Relaxed surfaces of YPtZn (Pnma)

Miller indices refer to the conventional cell with roughly a = 6.9 Å, b = 4.1 Å, c = 8.0 Å. A slab's termination, or an adsorbate's site, needn't be the most stable one. Unless it was free, the lattice is the bulk crystal's, which may come from another functional.

A (210) slab (12 Pt, 12 Y and 12 Zn atoms), relaxed in RPBE:
36
Lattice="8.2764 0 0 0 10.9371 0 0 0 22.0691" pbc="T T F"
Pt 3.105 2.622 7.86
Pt 1.033 8.091 7.86
Y 1.555 5.198 7.954
Y 2.584 10.666 7.954
Zn 0.494 2.14 8.262
Zn 3.645 7.608 8.262
Zn 4.765 4.639 8.388
Zn 7.649 10.108 8.388
Y 5.674 1.673 8.922
Y 6.741 7.141 8.922
Pt 7.31 4.211 8.995
Pt 5.105 9.679 8.995
Pt 0.963 0.336 10.285
Pt 3.175 5.804 10.285
Y 2.558 2.895 10.58
Y 1.581 8.363 10.58
Zn 0.532 5.305 10.899
Zn 3.607 10.774 10.899
Zn 7.745 2.432 11.17
Zn 4.67 7.9 11.17
Y 5.719 4.842 11.489
Y 6.696 10.311 11.489
Pt 5.102 1.933 11.784
Pt 7.313 7.402 11.784
Y 1.536 0.596 13.147
Pt 0.966 3.526 13.074
Y 2.603 6.065 13.147
Pt 3.172 8.995 13.074
Zn 3.511 3.098 13.681
Zn 0.627 8.567 13.681
Zn 4.632 0.129 13.807
Zn 7.783 5.597 13.807
Y 6.722 2.54 14.115
Y 5.693 8.008 14.115
Pt 5.171 5.115 14.209
Pt 7.243 10.583 14.209

A (210) slab with H added as an adsorbate (1 H, 12 Pt, 12 Y and 12 Zn atoms), relaxed in RPBE with the first 18 atoms held:
37
Lattice="8.2764 0 0 0 10.9371 0 0 0 22.0691" pbc="T T F"
Pt 3.105 2.622 6.61
Pt 1.033 8.091 6.61
Y 1.555 5.198 6.704
Y 2.584 10.666 6.704
Zn 0.494 2.14 7.012
Zn 3.645 7.608 7.012
Zn 4.765 4.639 7.138
Zn 7.649 10.108 7.138
Y 5.674 1.673 7.672
Pt 7.31 4.211 7.745
Y 6.741 7.141 7.672
Pt 5.105 9.679 7.745
Pt 0.963 0.336 9.035
Pt 3.175 5.804 9.035
Y 2.558 2.895 9.33
Y 1.581 8.363 9.33
Zn 0.532 5.305 9.649
Zn 3.607 10.774 9.649
Zn 7.741 2.423 9.917
Zn 4.64 7.914 9.956
Y 5.725 4.836 10.237
Y 6.692 10.307 10.25
Pt 5.089 1.925 10.549
Pt 7.307 7.393 10.522
Pt 0.973 3.528 11.805
Y 1.544 0.587 11.89
Y 2.619 6.077 11.888
Pt 3.209 9.017 11.924
Zn 3.521 3.102 12.437
Zn 0.612 8.545 12.413
Zn 4.695 0.203 12.584
Zn 7.811 5.601 12.565
Y 6.752 2.538 12.865
Y 5.735 7.988 12.879
Pt 5.189 5.117 12.957
Pt 7.268 10.568 12.956
H 3.063 10.151 13.231

A (210) slab with H added as an adsorbate (1 H, 12 Pt, 12 Y and 12 Zn atoms), relaxed in RPBE with the first 18 atoms held:
37
Lattice="8.2764 0 0 0 10.9371 0 0 0 22.0691" pbc="T T F"
Pt 3.105 2.622 6.61
Pt 1.033 8.091 6.61
Y 1.555 5.198 6.704
Y 2.584 10.666 6.704
Zn 0.494 2.14 7.012
Zn 3.645 7.608 7.012
Zn 4.765 4.639 7.138
Zn 7.649 10.108 7.138
Y 5.674 1.673 7.672
Pt 7.31 4.211 7.745
Y 6.741 7.141 7.672
Pt 5.105 9.679 7.745
Pt 0.963 0.336 9.035
Pt 3.175 5.804 9.035
Y 2.558 2.895 9.33
Y 1.581 8.363 9.33
Zn 0.532 5.305 9.649
Zn 3.607 10.774 9.649
Zn 7.746 2.415 9.924
Zn 4.664 7.895 9.921
Y 5.718 4.834 10.24
Y 6.694 10.291 10.244
Pt 5.107 1.932 10.538
Pt 7.305 7.387 10.512
Pt 0.974 3.572 11.8
Pt 3.143 9.001 11.814
Y 2.604 6.08 11.899
Y 1.55 0.615 11.964
Zn 3.533 3.12 12.404
Zn 0.592 8.569 12.414
Zn 4.649 0.107 12.549
Zn 7.784 5.636 12.584
Y 6.762 2.574 12.892
Y 5.696 8.073 12.86
Pt 5.182 5.129 12.959
Pt 7.237 10.622 13.006
H 0.004 0.919 13.763
